Relaxed crystal structures

Zr2TcAu (Fm-3m), relaxed in r2SCAN:
{"group": "Fm-3m", "cell": {"a": 6.697}, "sites": [["Zr", "8c", 0.25, 0.25, 0.25], ["Tc", "4a", 0, 0, 0], ["Au", "4b", 0.5, 0.5, 0.5]]}

Zr2CoCuSn2 (P3m1), relaxed in r2SCAN:
{"group": "P3m1", "cell": {"a": 4.346, "c": 6.851}, "sites": [["Zr", "1a", 0, 0, 0], ["Zr", "1a", 0, 0, 0.481], ["Co", "1b", "1/3", "2/3", 0.1387], ["Cu", "1c", "2/3", "1/3", 0.6469], ["Sn", "1b", "1/3", "2/3", 0.7521], ["Sn", "1c", "2/3", "1/3", 0.2431]]}

Zr2CoCuSn2 (P-4m2), relaxed in r2SCAN:
{"group": "P-4m2", "cell": {"a": 4.337, "c": 6.176}, "sites": [["Co", "1a", 0, 0, 0], ["Cu", "1c", 0.5, 0.5, 0.5], ["Zr", "2g", 0, 0.5, 0.2341], ["Sn", "2g", 0, 0.5, 0.7497]]}

Zr2CoCuSn2 (P-4m2), relaxed in PBEsol:
{"group": "P-4m2", "cell": {"a": 4.305, "c": 6.128}, "sites": [["Co", "1a", 0, 0, 0], ["Cu", "1c", 0.5, 0.5, 0.5], ["Zr", "2g", 0, 0.5, 0.2358], ["Sn", "2g", 0, 0.5, 0.7505]]}

Zr2TaRu5B2 (P4/mbm), relaxed in r2SCAN:
{"group": "P4/mbm", "cell": {"a": 9.447, "c": 3.093}, "sites": [["Zr", "4g", 0.1756, 0.6756, 0], ["Ta", "2a", 0, 0, 0], ["Ru", "2c", 0, 0.5, 0.5], ["Ru", "8j", 0.0706, 0.218, 0.5], ["B", "4g", 0.379, 0.879, 0]]}

ZrNi4As2 (P42/mnm), relaxed in r2SCAN:
{"group": "P4_2/mnm", "cell": {"a": 7.037, "c": 3.719}, "sites": [["Zr", "2a", 0, 0, 0], ["Ni", "8i", 0.1559, 0.5895, 0], ["As", "4f", 0.2829, 0.2829, 0]]}

Zr2Ni3Rh3 (Pmmm), relaxed in r2SCAN:
{"group": "Pmmm", "cell": {"a": 3.855, "b": 3.902, "c": 7.515}, "sites": [["Zr", "2q", 0, 0, 0.2492], ["Ni", "1e", 0, 0.5, 0], ["Ni", "2t", 0.5, 0.5, 0.2447], ["Rh", "1b", 0.5, 0, 0], ["Rh", "1d", 0.5, 0, 0.5], ["Rh", "1g", 0, 0.5, 0.5]]}
